Relaxed structures: amorphous SiO2/HfO2 with an oxide layer of 75% B and 25% V

Each slab has the added oxide between SiO2 below and HfO2 above. Learned potentials melted, quenched and relaxed it. DFT then relaxed only its middle, for up to 12 steps.

A slab (B6Hf24O110Si24V2), relaxed in r2SCAN:
166
Lattice="10.5 0 0 0 10.5 0 0 0 29" pbc="T T F"
O 2.17 0.05 5.33
O 9.89 1.242 5.29
O 4.675 0.869 5.356
O 7.197 1.579 5.533
O 4.207 8.718 5.692
O 5.341 3.475 5.811
Si 0.76 0.581 5.983
Si 3.661 10.243 5.96
Si 5.706 1.906 6.075
O 4.379 6.017 6.069
O 2.787 3.875 6.172
Si 8.631 1.666 6.283
Si 4.265 4.461 6.524
Si 4.683 7.5 6.682
O 0.191 9.733 6.69
O 0.354 4.46 6.84
O 1.183 1.843 6.908
O 8.65 3.185 6.872
O 6.298 7.531 6.944
Si 1.56 3.396 7.119
O 8.454 5.859 7.247
O 8.646 0.603 7.525
Si 9.352 4.511 7.476
O 3.704 10.429 7.585
O 5.608 1.663 7.692
Si 7.62 7.162 7.831
O 8.622 8.437 7.828
Si 9.533 9.768 7.832
O 3.813 7.754 8.038
O 4.452 4.374 8.149
Si 4.726 0.668 8.616
O 2.054 3.38 8.665
O 9.582 4.357 9.072
Si 3.187 4.413 9.155
O 10.48 9.738 9.169
O 2.499 5.881 9.256
O 7.15 7.114 9.409
Si 3.385 7.218 9.482
O 3.816 1.571 9.595
O 5.739 10.296 9.57
O 2.383 8.389 10.017
O 7.018 4.775 10.101
O 4.742 6.699 10.268
Si 1.148 9.451 10.258
Si 8.561 4.332 10.429
Si 6.304 6.224 10.506
O 3.793 4.019 10.564
O 1.823 0.351 10.683
Si 3.161 1.155 11.016
Si 5.838 10.373 11.204
O 9.387 5.386 11.341
O 8.325 3.018 11.431
O 1.311 4.207 11.518
O 0.342 8.962 11.55
O 4.359 0.337 11.697
O 7.019 0.814 11.799
Si 2.85 3.861 11.851
O 5.843 8.897 11.893
O 2.839 2.269 12.145
O 6.506 6.193 12.137
Si 0.211 5.145 12.244
O 0.998 6.544 12.41
Si 7.492 2.185 12.571
Si 0.484 8.003 12.807
O 3.585 4.821 12.876
O 3.77 8.21 12.949
B 4.928 8.973 12.934
O 6.061 2.858 13.122
O 9.5 7.905 13.38
O 10.279 4.501 13.631
Si 6.638 6.035 13.753
O 1.581 8.558 13.892
O 5.103 9.903 13.909
O 8.31 1.982 14.009
B 2.918 8.399 14.01
B 4.022 4.873 14.175
B 5.442 2.686 14.324
O 7.614 4.892 14.336
O 7.073 7.496 14.346
O 5.12 5.839 14.464
O 4.384 3.495 14.717
Si 8.568 8.056 14.668
O 8.492 9.635 15.013
O 2.916 5.299 15.071
O 5.779 1.668 15.229
Hf 9.229 3.904 15.161
O 3.465 8.493 15.302
Hf 4.421 10.498 15.632
Hf 7.706 0.741 15.769
O 9.25 7.067 15.752
O 0.666 3.54 15.914
O 2.874 1.488 15.957
Hf 2.564 3.53 16.134
Hf 3.901 6.652 16.247
O 6.134 9.952 16.442
O 8.589 2.437 16.632
O 8.964 4.998 16.989
B 8.985 6.514 17.012
O 3.949 4.762 17.438
O 3.449 10.252 17.508
O 0.554 0.313 17.565
O 2.531 7.021 17.583
O 5.214 7.485 17.557
O 8.312 10.307 17.642
V 2.061 1.007 17.711
O 7.823 7.087 17.716
O 10.036 6.995 18.005
O 2.333 2.849 18.071
Hf 6.805 8.846 18.128
Hf 8.659 3.379 18.445
O 6.92 2.553 18.737
O 5.941 0.313 18.835
B 5.954 1.66 19.019
Hf 1.276 7.156 19.153
Hf 9.575 10.38 19.155
Hf 3.677 3.976 19.311
Hf 4.237 6.98 19.308
O 2.26 0.82 19.4
O 9.7 1.912 19.363
V 8.872 6.798 19.5
Hf 3.947 10.199 19.462
O 8.034 5.381 19.56
O 2.867 8.508 19.643
O 8.196 8.625 19.628
O 4.797 2.083 19.671
O 2.606 5.619 19.715
O 5.189 5.28 19.845
O 5.42 8.651 19.814
O 0.252 8.852 19.835
O 10.471 5.747 19.91
O 4.018 0.108 21.494
O 9.268 0.105 21.487
O 4.027 3.601 21.493
O 9.278 3.595 21.489
O 4.02 7.11 21.497
O 9.271 7.105 21.49
O 1.296 0.106 21.688
O 6.546 0.104 21.689
O 1.305 3.602 21.681
O 6.554 3.603 21.681
O 1.298 7.105 21.688
O 6.546 7.106 21.691
Hf 0.183 1.855 21.973
Hf 5.433 1.855 21.976
Hf 0.189 5.35 21.972
Hf 5.438 5.352 21.977
Hf 0.183 8.855 21.974
Hf 5.431 8.856 21.982
Hf 2.767 0.106 23.078
Hf 8.019 0.103 23.074
Hf 2.77 3.603 23.075
Hf 8.022 3.6 23.072
Hf 2.769 7.105 23.079
Hf 8.021 7.103 23.075
O 9.312 1.85 23.447
O 9.316 5.349 23.44
O 4.065 5.354 23.446
O 9.312 8.855 23.445
O 1.619 1.858 23.503
O 4.062 1.855 23.451
O 6.871 1.856 23.502
O 1.625 5.352 23.501
O 6.877 5.351 23.502
O 1.619 8.855 23.501
O 4.06 8.86 23.454
O 6.872 8.854 23.504

A slab (B6Hf24O110Si24V2), relaxed in r2SCAN:
166
Lattice="10.5 0 0 0 10.5 0 0 0 29" pbc="T T F"
O 2.688 8.373 5.21
O 5.634 8.903 5.25
O 8.114 7.74 5.307
O 8.917 5.226 5.542
O 0.233 7.231 5.531
O 9.83 2.774 5.755
O 2.514 5.866 5.88
Si 4.132 8.754 5.912
O 1.936 1.716 6.03
O 7.098 3.295 5.958
Si 9.237 6.753 5.97
Si 1.753 7.309 6.057
Si 7.04 8.724 6.054
O 4.581 2.198 6.22
O 4.945 4.82 6.2
Si 8.638 3.799 6.255
O 7.721 10.191 6.273
O 3.812 10.216 6.52
O 10.269 0.332 6.626
Si 0.407 1.832 6.582
Si 5.612 3.394 6.624
Si 3.354 1.25 6.731
Si 3.883 5.871 6.775
O 4.424 7.41 6.8
Si 8.854 0.055 7.386
O 9.16 6.843 7.593
O 6.888 8.104 7.575
O 1.863 7.658 7.677
O 8.757 3.938 7.882
O 0.353 2.418 8.12
O 8.46 1.379 8.236
O 5.71 3.415 8.228
O 3.043 1.366 8.3
O 3.432 5.638 8.33
Si 8.254 7.881 8.447
O 9.001 9.326 8.43
Si 9.342 2.672 8.713
Si 2.546 6.866 8.955
Si 5.338 3.508 9.79
Si 3.061 1.578 9.872
O 1.273 6.504 9.898
O 8.02 7.229 9.878
O 3.547 7.685 10.009
O 3.804 3.022 10.117
O 9.103 2.804 10.297
O 1.549 1.221 10.433
O 5.602 4.998 10.364
O 6.426 2.579 10.537
O 4.017 0.515 10.629
O 0.934 9.043 10.768
Si 7.844 2.329 11.234
Si 0.926 7.444 11.188
Si 1.129 0.015 11.473
O 7.799 0.73 11.487
Si 8.379 7.17 11.451
O 9.975 6.904 11.705
Si 3.711 7.711 11.664
Si 5.801 5.431 11.917
O 8.197 8.696 11.956
O 7.325 6.092 12.105
Si 3.896 0.176 12.215
O 10.194 0.206 12.191
O 4.73 6.591 12.219
O 2.197 7.362 12.214
O 4.344 9.105 12.268
Si 8.671 10.183 12.315
O 2.302 0.1 12.595
O 8.011 3.095 12.647
O 5.444 4.109 12.823
O 4.662 1.385 13.028
Si 4.683 2.917 13.685
O 10.086 4.405 13.886
O 8.334 10.233 13.909
O 3.182 3.371 14.088
V 8.734 3.659 14.176
O 9.003 2.19 15.124
O 5.385 2.908 15.186
O 7.721 4.677 15.189
O 2.869 6.832 15.294
O 0.55 6.92 15.348
V 8.222 9.498 15.448
B 1.699 6.206 15.589
O 9.032 7.991 15.656
O 6.615 9.393 15.793
B 9.664 1.359 15.966
O 4.462 5.231 15.99
B 4.041 6.564 15.962
Hf 3.214 3.493 16.072
O 3.124 1.477 16.171
O 1.636 4.952 16.178
B 10.019 7.149 16.193
O 8.956 0.219 16.427
O 0.385 1.511 16.456
Hf 6.28 4.257 16.505
O 4.745 7.54 16.556
B 3.304 0.618 17.151
O 9.948 6.636 17.455
O 4.543 0.182 17.658
Hf 5.897 8.71 17.664
O 4.707 3.193 17.773
O 7.366 3.096 17.883
O 7.481 7.671 17.912
O 2.259 0.231 18.01
O 6.182 5.553 17.99
O 2.163 3.415 18.083
O 2.191 6.699 18.11
O 10.143 3.508 18.164
Hf 0.797 5.236 18.314
O 7.006 10.451 18.278
Hf 0.798 1.83 18.376
Hf 5.985 1.659 18.501
B 5.951 5.276 19.271
O 4.55 8.573 19.271
O 9.742 8.886 19.346
Hf 8.679 7.243 19.408
O 9.682 1.493 19.506
Hf 8.629 3.469 19.526
Hf 3.446 3.41 19.666
O 9.643 5.38 19.656
Hf 3.242 7.01 19.661
Hf 3.378 10.282 19.686
Hf 8.456 10.319 19.709
O 4.641 5.24 19.764
O 4.531 1.627 19.898
O 2.011 1.736 20.109
O 7.227 1.803 20.127
O 7.05 5.02 20.078
O 2.028 5.094 20.098
O 2.174 8.716 20.173
O 7.308 8.668 20.235
O 3.182 3.445 21.774
O 8.433 3.437 21.776
O 3.188 6.937 21.774
O 8.437 6.94 21.773
O 3.187 10.435 21.777
O 8.436 10.437 21.776
O 0.657 3.438 21.971
O 5.907 3.439 21.97
O 0.663 6.94 21.966
O 5.912 6.94 21.973
O 0.66 10.439 21.971
O 5.91 10.437 21.968
Hf 1.773 1.689 22.26
Hf 7.024 1.689 22.26
Hf 1.776 5.189 22.258
Hf 7.024 5.189 22.259
Hf 1.779 8.69 22.26
Hf 7.028 8.689 22.261
Hf 4.436 3.439 23.358
Hf 9.687 3.437 23.36
Hf 4.441 6.938 23.36
Hf 9.694 6.938 23.355
Hf 4.444 10.437 23.358
Hf 9.691 10.436 23.36
O 3.147 1.694 23.729
O 8.396 1.689 23.733
O 3.144 5.192 23.734
O 8.397 5.191 23.73
O 3.152 8.688 23.734
O 8.403 8.69 23.733
O 0.337 1.687 23.787
O 5.587 1.687 23.783
O 0.337 5.189 23.781
O 5.586 5.187 23.784
O 0.343 8.687 23.783
O 5.593 8.69 23.785

A slab (B6Hf24O110Si24V2), relaxed in r2SCAN:
166
Lattice="10.5 0 0 0 10.5 0 0 0 29" pbc="T T F"
O 8.064 9.692 5.183
O 6.904 7.275 5.424
O 8.141 2.042 5.624
O 1.685 6.778 5.694
O 9.667 7.594 5.698
O 1.143 9.414 5.687
O 4.306 6.373 5.82
Si 8.178 8.204 5.888
O 1.596 1.596 6.001
O 2.412 4.269 6.062
Si 8.206 0.493 6.177
Si 0.683 7.931 6.221
Si 2.838 5.842 6.347
O 10.346 3.455 6.376
Si 5.647 7.048 6.476
Si 0.858 0.258 6.569
Si 1.409 3.101 6.635
O 9.749 0.4 6.692
Si 8.802 3.103 6.7
O 8.108 4.556 6.875
O 5.395 8.51 7.205
O 6.993 0.261 7.272
O 7.948 8.412 7.508
O 6.148 6.028 7.624
O 2.857 6.079 7.941
O 0.767 7.976 7.852
Si 6.639 9.309 7.941
O 8.52 2.298 8.097
O 1.36 10.481 8.092
O 1.627 2.932 8.222
Si 7.375 5.182 8.193
Si 0.899 9.18 8.943
O 6.852 3.969 9.126
O 8.296 6.163 9.102
Si 3.343 5.511 9.393
Si 7.885 2.774 9.527
O 6.48 9.403 9.516
O 3.424 3.91 9.601
O 9.999 9.589 9.65
Si 2.073 2.985 9.749
O 4.862 6.081 9.768
O 1.891 8.724 10.152
O 2.216 1.5 10.31
O 4.306 0.054 10.385
O 7.133 1.645 10.381
O 9.003 3.366 10.519
O 2.452 6.046 10.621
O 1.017 3.764 10.678
Si 8.511 6.533 10.666
Si 5.575 9.709 10.81
O 9.847 5.777 11.125
O 8.488 8.088 11.057
Si 9.489 9.37 11.173
Si 10.126 4.178 11.342
V 5.512 6.545 11.28
Si 3.248 0.837 11.374
O 5.202 8.215 11.389
O 7.142 5.99 11.454
O 8.84 0.216 11.755
Si 1.771 8.821 11.802
Si 7.446 1.029 11.869
O 0.203 8.954 12.139
O 6.33 10.37 12.054
O 3.898 1.988 12.228
Si 2.747 6.014 12.231
O 2.581 10.134 12.244
O 4.449 5.934 12.405
O 2.322 7.52 12.623
O 10.023 3.946 12.923
O 7.385 2.101 13.037
O 2.376 4.734 13.066
O 1.623 1.936 13.933
Hf 3.309 3.057 13.877
O 5.301 3.649 13.875
O 9.638 6.381 14.066
Si 6.765 3.142 14.15
Si 9.384 4.8 14.153
O 7.832 4.362 14.279
O 10.427 0.55 15.03
B 1.167 1.186 14.966
O 4.364 1.26 15.05
O 1.284 8.511 15.246
B 5.22 0.364 15.319
O 6.124 9.974 15.438
O 6.811 2.32 15.599
O 10.103 4.483 15.607
B 2.262 7.69 15.659
O 3.057 3.696 15.781
Hf 10.225 7.301 15.772
O 3.587 8.069 15.825
O 9.261 9.184 15.859
O 1.835 6.407 16.012
O 1.94 1.023 16.068
B 10.12 10.289 16.122
O 8.249 6.986 16.533
O 9.245 2.521 16.677
B 9.665 3.826 16.72
Hf 7.391 8.885 16.838
B 4.313 7.652 16.891
V 7.645 1.94 17.081
Hf 3.118 2.054 17.137
O 5.57 8.063 17.2
O 10.445 0.001 17.425
Hf 2.73 5.048 17.362
O 7.687 0.314 17.519
O 4.509 0.641 17.654
O 1.526 3.456 17.822
O 10.477 7.272 17.835
O 9.527 4.506 17.892
O 3.88 6.77 17.852
O 4.254 3.824 17.982
O 7.058 2.841 18.348
Hf 8.617 6.412 18.489
O 7.508 8.115 18.773
O 2.273 1.27 18.938
O 6.878 5.52 18.91
O 1.8 5.609 19.146
Hf 0.537 0.245 19.294
Hf 5.605 7.229 19.3
O 2.142 9.234 19.307
Hf 3.921 0.224 19.427
Hf 5.592 3.848 19.439
Hf 0.432 3.983 19.414
Hf 1.077 7.564 19.526
O 10.205 2.09 19.854
O 4.755 8.935 19.928
O 4.722 2.053 20.006
O 4.665 5.573 20.03
O 9.863 5.712 19.994
O 10.13 8.993 19.955
O 0.741 0.309 21.586
O 5.99 0.315 21.594
O 0.741 3.815 21.587
O 5.996 3.812 21.595
O 0.745 7.311 21.587
O 5.996 7.306 21.592
O 3.465 0.314 21.789
O 8.71 0.312 21.779
O 3.466 3.811 21.78
O 8.717 3.816 21.791
O 3.469 7.311 21.789
O 8.717 7.315 21.784
Hf 4.581 2.064 22.078
Hf 9.826 2.062 22.067
Hf 4.583 5.561 22.075
Hf 9.832 5.566 22.072
Hf 4.579 9.063 22.075
Hf 9.83 9.065 22.069
Hf 1.99 0.311 23.174
Hf 7.244 0.311 23.176
Hf 1.993 3.811 23.171
Hf 7.244 3.813 23.182
Hf 1.993 7.311 23.175
Hf 7.246 7.312 23.177
O 0.694 2.062 23.54
O 0.695 5.567 23.55
O 0.697 9.064 23.544
O 5.95 9.061 23.545
O 3.135 2.066 23.599
O 5.947 2.066 23.554
O 8.389 2.057 23.595
O 3.137 5.557 23.594
O 5.947 5.561 23.553
O 8.391 5.567 23.6
O 3.139 9.061 23.599
O 8.392 9.064 23.597

A slab (B6Hf24O110Si24V2), relaxed in r2SCAN:
166
Lattice="10.5 0 0 0 10.5 0 0 0 29" pbc="T T F"
O 3.106 8.949 5.172
O 0.48 10.253 5.201
O 5.95 8.423 5.324
O 4.925 0.256 5.653
O 8.492 9.428 5.76
O 8.967 1.576 5.902
Si 4.584 9.181 5.85
Si 1.683 9.349 5.895
O 7.892 6.78 5.998
Si 9.61 0.079 6.08
Si 7.364 8.308 6.168
O 0.907 7.991 6.289
O 6.48 2.259 6.416
O 8.209 4.13 6.592
O 10.202 5.732 6.711
Si 8.014 2.541 6.824
Si 5.309 1.259 6.857
Si 8.597 5.654 6.942
O 3.987 2.076 7.225
O 2.145 10.183 7.207
Si 0.682 6.831 7.367
O 4.511 8.769 7.444
O 10.131 0.107 7.637
O 2.105 6.207 7.739
O 7.072 8.589 7.751
O 5.833 0.377 8.12
Si 1.116 0.447 8.2
O 1.533 2.036 8.185
O 8.243 2.182 8.396
Si 3.064 2.583 8.424
Si 5.747 9.278 8.39
O 3.358 4.165 8.491
O 8.265 6.064 8.492
O 0.012 7.313 8.772
Si 2.675 5.5 9.058
Si 9.106 7.004 9.571
O 1.369 10.322 9.616
O 4.036 6.257 9.685
O 3.469 1.899 9.842
O 5.456 8.823 9.863
Si 8.052 1.909 9.997
O 8.734 8.492 10.158
O 9.092 0.699 10.419
O 1.728 5.3 10.376
O 6.586 1.407 10.54
O 8.272 3.39 10.651
O 8.983 5.979 10.831
O 6.336 5.3 10.875
O 2.946 8.772 11.042
Si 4.871 5.973 11.069
Si 9.254 9.712 11.135
Si 1.729 9.856 11.095
Si 4.567 8.8 11.205
Si 7.873 4.848 11.26
Si 3.097 1.939 11.425
O 0.289 9.359 11.624
O 2.1 3.142 11.777
Si 2.285 4.734 11.828
O 2.308 0.618 11.914
Si 5.764 1.091 11.911
O 5.028 7.397 11.906
O 3.869 5.062 11.966
O 5.056 10.117 11.966
O 4.532 2.114 12.143
O 8.41 9.749 12.486
O 7.968 4.779 12.861
O 1.499 5.24 13.142
O 6.743 1.159 13.169
B 8.907 4.418 13.771
Si 7.645 10.424 13.75
O 9.21 3.12 13.979
O 6.688 9.229 14.249
O 9.579 5.445 14.445
O 3.41 8.076 14.379
V 0.801 5.532 14.745
O 8.656 0.668 14.763
O 5.671 3.241 14.813
Hf 5.374 7.887 14.789
O 6.295 6.156 14.861
B 2.207 8.247 14.981
Si 9.335 2.077 15.243
O 1.351 7.105 15.153
O 3.547 1.393 15.4
O 1.724 9.412 15.434
O 0.385 1.691 15.453
V 5.116 1.971 15.816
O 1.165 4.486 15.958
O 6.307 0.669 16.082
Hf 5.655 4.837 16.103
O 3.977 5.863 16.218
Hf 1.86 0.699 16.274
O 8.656 2.878 16.501
O 5.322 8.368 16.64
O 7.922 9.5 16.87
B 6.812 10.242 16.988
O 4.957 2.92 17.167
B 3.158 6.26 17.219
B 9.11 9.272 17.582
O 2.947 7.521 17.695
O 6.703 5.108 17.814
O 1.621 1.909 17.887
O 9.552 8.043 17.903
O 3.029 10.337 17.893
O 9.804 10.423 17.919
O 2.591 5.313 18.043
O 9.904 5.197 18.129
O 6.075 10.206 18.175
Hf 8.37 3.81 18.313
Hf 4.399 8.915 18.292
Hf 1.107 3.881 18.355
O 7.654 2.074 19.026
O 10.046 2.849 19.181
Hf 9.759 6.783 19.448
O 2.723 3.146 19.541
Hf 9.653 0.915 19.613
Hf 2.741 1.031 19.555
O 4.646 7.327 19.592
Hf 6.405 6.16 19.695
O 7.833 7.393 19.742
Hf 6.294 0.908 19.782
O 4.776 2.298 19.841
B 4.033 3.442 19.805
Hf 2.557 6.534 19.773
O 1.028 7.672 19.862
O 4.472 4.71 20.117
O 7.909 4.783 20.137
O 1.099 5.065 20.127
O 4.41 10.204 20.107
O 1.019 0.217 20.153
O 8.014 10.352 20.239
O 2.756 0.955 21.818
O 6.257 0.955 21.822
O 9.757 0.956 21.821
O 2.758 6.207 21.827
O 6.257 6.202 21.824
O 9.761 6.207 21.824
O 2.761 3.679 22.017
O 6.259 3.676 22.018
O 9.76 3.679 22.021
O 2.76 8.928 22.02
O 6.261 8.926 22.016
O 9.759 8.928 22.018
Hf 1.01 4.794 22.309
Hf 4.51 4.793 22.307
Hf 8.01 4.791 22.306
Hf 1.009 10.042 22.302
Hf 4.511 10.04 22.302
Hf 8.011 10.042 22.305
Hf 2.76 2.204 23.404
Hf 6.259 2.204 23.407
Hf 9.76 2.204 23.407
Hf 2.759 7.456 23.412
Hf 6.259 7.455 23.408
Hf 9.759 7.456 23.409
O 1.009 0.909 23.774
O 4.509 0.908 23.772
O 8.01 0.908 23.779
O 1.012 3.349 23.831
O 8.008 3.35 23.833
O 4.509 3.35 23.832
O 1.008 6.161 23.783
O 4.511 6.159 23.78
O 8.01 6.159 23.777
O 1.009 8.603 23.831
O 4.511 8.601 23.832
O 8.008 8.601 23.832

A slab (B6Hf24O110Si24V2), relaxed in r2SCAN:
166
Lattice="10.5 0 0 0 10.5 0 0 0 29" pbc="T T F"
O 5.563 3.87 5.24
O 8.309 4.967 5.255
O 2.836 3.386 5.475
O 0.028 6.51 5.514
O 0.514 9.245 5.63
O 0.252 3.848 5.738
O 1.137 1.319 5.932
Si 7.028 4.199 5.942
Si 9.777 5.136 5.976
O 6.629 0.207 6.135
Si 4.324 3.213 6.117
O 9.182 0.542 6.154
O 4.456 1.588 6.245
O 7.637 2.713 6.151
Si 1.472 2.885 6.211
Si 0.607 7.782 6.344
O 4.326 9.26 6.294
Si 0.201 0.11 6.465
Si 5.103 0.162 6.687
Si 7.81 1.194 6.65
O 2.194 7.564 6.662
O 6.644 5.121 7.237
Si 3.623 8.075 7.233
O 4.559 6.758 7.446
O 4.365 4.037 7.539
O 9.522 5.233 7.564
O 10.154 7.907 7.667
O 1.792 2.909 7.803
Si 5.218 5.362 8.005
O 0.399 10.289 8.086
O 5.194 0.178 8.294
O 7.838 1.337 8.252
O 3.38 8.829 8.658
Si 10.381 8.952 8.9
Si 9.43 4.786 9.093
O 8.274 3.7 9.339
Si 1.599 3.193 9.39
Si 4.257 9.975 9.426
O 0.26 4.029 9.526
O 5.643 5.526 9.52
Si 7.775 2.188 9.615
O 8.986 9.377 9.623
O 3.288 0.651 9.93
O 9.327 6.138 9.98
O 2.748 4.102 10.144
O 0.646 8.177 10.092
O 1.373 1.885 10.327
O 6.318 2.461 10.311
B 2.21 0.881 10.714
O 8.603 1.272 10.666
O 5.051 9.346 10.668
Si 10.436 6.918 10.879
Si 5.346 5.949 11.036
Si 8.717 10.194 11.006
O 3.781 6.356 11.095
O 1.172 5.959 11.154
Si 2.59 5.287 11.253
O 6.239 7.183 11.543
O 7.404 9.595 11.711
O 1.992 0.148 11.839
Si 6.262 3.13 11.788
Si 6.022 8.782 11.834
O 5.555 4.588 11.894
O 9.947 9.994 12.016
O 7.781 3.364 12.285
O 9.733 7.226 12.303
O 5.513 2.074 12.738
O 2.643 4.815 12.806
Si 0.755 10.363 12.857
O 9.635 4.444 13.188
O 5.459 8.954 13.333
B 8.494 3.688 13.386
O 0.38 1.2 13.696
V 9.722 6.12 13.722
O 1.164 9.155 13.852
B 4.978 2.09 13.981
O 3.957 3.043 14.21
O 3.225 7.981 14.172
V 2.78 4.233 14.413
O 0.582 6.258 14.547
O 8.119 3.329 14.643
O 8.315 6.235 14.709
Si 4.749 8.354 14.679
B 2.055 8.492 14.65
O 1.347 3.406 14.856
O 5.279 1.277 14.969
Si 0.923 1.811 15.089
O 5.624 7.109 15.251
O 2.291 1.076 15.444
O 3.322 5.191 15.689
O 4.541 9.414 15.878
O 1.762 8.333 15.997
O 10.264 1.871 16.192
Hf 7.077 6.284 16.289
Hf 3.977 0.748 16.393
Hf 8.59 2.919 16.497
O 6.9 2.349 17.183
O 4.102 2.739 17.226
O 8.062 7.63 17.162
B 1.963 8.787 17.226
O 8.49 4.766 17.312
O 5.68 5.264 17.646
O 2.334 10.097 17.563
Hf 3.644 4.589 17.668
O 1.716 4.88 18.093
O 9.044 9.921 18.119
O 4.81 0.61 18.302
O 1.683 8.065 18.387
Hf 5.735 2.483 18.738
O 9.226 2.512 18.701
O 5.572 7.872 18.852
Hf 8.819 8.015 18.903
Hf 8.806 4.796 19.329
O 3.608 6.22 19.255
O 10.117 6.437 19.273
B 10.453 2.533 19.359
Hf 1.653 6.207 19.437
Hf 5.516 9.695 19.479
Hf 1.738 10.016 19.49
Hf 8.764 0.519 19.606
O 0.535 1.318 19.567
O 4.353 3.817 19.594
Hf 5.613 5.963 19.56
O 7.614 6.425 19.593
O 6.863 1.069 19.678
O 7.069 3.888 19.937
O 0.174 3.742 19.987
O 0.052 9.126 20.057
O 7.504 9.161 20.054
O 3.575 9.346 20.072
O 1.952 5.143 21.642
O 5.451 5.142 21.642
O 8.954 5.147 21.648
O 1.944 10.393 21.629
O 5.448 10.39 21.628
O 8.947 10.394 21.629
O 1.947 2.616 21.833
O 5.45 2.615 21.831
O 8.95 2.62 21.837
O 1.952 7.863 21.826
O 5.45 7.861 21.826
O 8.951 7.866 21.834
Hf 0.201 3.734 22.13
Hf 3.7 3.731 22.122
Hf 7.2 3.734 22.127
Hf 0.202 8.982 22.11
Hf 3.701 8.98 22.108
Hf 7.199 8.979 22.112
Hf 1.947 1.141 23.217
Hf 5.448 1.141 23.215
Hf 8.947 1.141 23.218
Hf 1.954 6.397 23.224
Hf 5.451 6.395 23.225
Hf 8.953 6.398 23.23
O 3.698 2.289 23.646
O 7.197 2.288 23.65
O 0.208 5.101 23.605
O 3.703 5.1 23.597
O 7.201 5.1 23.602
O 0.205 7.544 23.644
O 3.702 7.545 23.645
O 7.199 7.543 23.646
O 0.195 10.346 23.585
O 3.698 10.348 23.58
O 7.197 10.347 23.585
O 0.198 2.288 23.651

A slab (B6Hf24O110Si24V2), relaxed in r2SCAN:
166
Lattice="10.5 0 0 0 10.5 0 0 0 29" pbc="T T F"
O 8.124 0.929 5.217
O 9.106 3.44 5.417
O 7.974 6.078 5.361
O 7.489 8.835 5.434
O 5.513 0.102 5.53
O 0.269 1.223 5.489
Si 9.298 1.867 5.855
Si 7.098 10.354 5.879
O 2.879 0.58 6.029
O 4.642 2.486 6.122
Si 8.251 4.642 6.139
Si 7.268 7.373 6.114
O 5.643 7.14 6.154
O 6.774 4.021 6.339
O 1.047 9.253 6.293
Si 1.318 0.357 6.409
Si 4.408 0.924 6.413
O 4.247 4.987 6.376
O 2.831 7.26 6.473
Si 5.257 3.793 6.808
Si 4.265 6.544 6.796
Si 1.547 7.996 7.2
O 7.22 0.104 7.49
O 9.171 1.807 7.475
O 9.016 5.047 7.529
O 0.276 7.023 7.482
O 8.074 7.434 7.548
O 1.049 0.831 7.946
O 4.71 0.629 8.003
Si 9.333 6.546 8.102
O 5.75 8.758 8.307
O 5.366 3.629 8.421
O 4.401 6.579 8.418
Si 6.03 10.327 8.544
Si 10.263 1.562 8.627
O 2.059 8.61 8.607
O 2.837 3.448 8.98
O 0.245 2.975 9.201
Si 5.21 7.61 9.341
Si 4.322 3.655 9.646
O 9.385 6.495 9.7
O 9.605 0.73 9.905
O 6.398 0.306 10.03
Si 1.625 3.092 10.003
Si 2.529 8.345 10.119
O 6.331 6.806 10.184
O 4.137 8.279 10.326
O 4.777 2.342 10.389
O 1.919 6.89 10.429
O 2.045 1.681 10.67
O 9.826 8.801 10.788
O 4.305 4.771 10.896
O 1.366 4.317 11.009
O 2.059 9.574 11.039
Si 5.519 1.155 11.1
Si 9.533 7.261 11.123
Si 9.468 10.321 11.262
Si 1.454 5.832 11.548
O 4.309 0.246 11.606
Si 2.677 0.467 11.559
Si 6.806 6.446 11.685
O 7.066 4.809 11.972
O 0.042 6.395 12.048
O 8.175 7.197 11.964
O 8.005 10.32 12.078
O 6.439 1.97 12.216
O 10.459 0.262 12.451
Si 3.815 4.734 12.487
O 2.579 5.756 12.699
O 3.54 3.188 12.821
O 5.797 7.019 12.795
V 7.239 3.327 12.923
O 2.383 0.866 13.066
O 8.804 2.897 13.203
B 7.983 10.154 13.467
O 4.779 5.16 13.727
B 10.436 10.016 13.724
Si 2.565 2.307 13.759
O 0.737 8.832 13.758
O 1.145 3.117 13.865
B 5.555 6.286 13.936
O 9.069 9.747 14.139
O 6.876 0 14.248
O 6.688 3.565 14.553
O 0.424 0.491 14.796
Hf 10.19 2.313 14.826
B 1.338 8.484 14.914
O 3.12 1.9 15.195
O 6.036 6.535 15.155
O 2.529 9.246 15.224
B 7.236 3.558 15.825
O 4.824 9.35 15.761
O 0.899 7.65 15.872
V 6.133 10.436 15.889
O 8.51 3.066 16.014
Hf 2.039 0.574 16.23
B 3.575 8.787 16.222
O 5.586 1.459 16.337
O 3.546 7.392 16.413
O 0.759 2.242 16.493
Hf 4.863 5.973 16.708
O 6.565 4.067 16.918
O 6.963 9.96 17.288
O 3.775 4.413 17.478
O 3.119 9.53 17.47
O 0.577 10.061 17.513
O 3.039 1.7 17.814
Hf 1.243 8.045 17.804
O 10.404 4.312 17.861
Hf 5.045 2.713 18.064
Hf 8.545 3.279 18.227
Hf 1.271 2.738 18.42
O 5.043 6.483 18.543
O 7.078 1.982 18.606
O 10.083 7.32 18.561
O 9.851 1.877 18.758
O 1.971 6.472 18.86
Hf 6.684 0.02 19.324
Hf 3.305 0.057 19.34
Hf 10.412 0.009 19.372
O 4.934 1.23 19.379
Hf 3.629 5.401 19.392
Hf 0.027 5.595 19.376
O 1.581 1.251 19.741
O 4.921 3.862 19.748
O 1.709 4.155 19.801
O 8.742 4.411 19.791
O 1.596 9.198 19.765
O 5.083 9.356 19.8
O 8.565 9.763 19.761
O 3.377 0.07 21.47
O 6.877 0.07 21.472
O 10.377 0.063 21.474
O 3.377 5.321 21.475
O 6.876 5.322 21.477
O 10.381 5.313 21.477
O 3.378 2.795 21.671
O 6.881 2.796 21.665
O 10.379 2.787 21.668
O 3.378 8.043 21.672
O 6.877 8.044 21.671
O 10.377 8.037 21.659
Hf 1.628 3.908 21.96
Hf 5.129 3.913 21.956
Hf 8.631 3.91 21.959
Hf 1.626 9.157 21.952
Hf 5.127 9.16 21.958
Hf 8.628 9.159 21.953
Hf 3.377 1.322 23.056
Hf 6.878 1.326 23.055
Hf 10.377 1.319 23.059
Hf 3.377 6.572 23.061
Hf 6.877 6.575 23.062
Hf 10.378 6.574 23.057
O 1.626 0.027 23.424
O 5.125 0.032 23.427
O 8.626 0.029 23.425
O 1.63 5.28 23.431
O 5.126 5.281 23.43
O 8.628 5.282 23.43
O 1.625 2.469 23.488
O 5.13 2.472 23.48
O 8.628 2.471 23.485
O 1.622 7.722 23.483
O 5.128 7.723 23.489
O 8.631 7.724 23.482
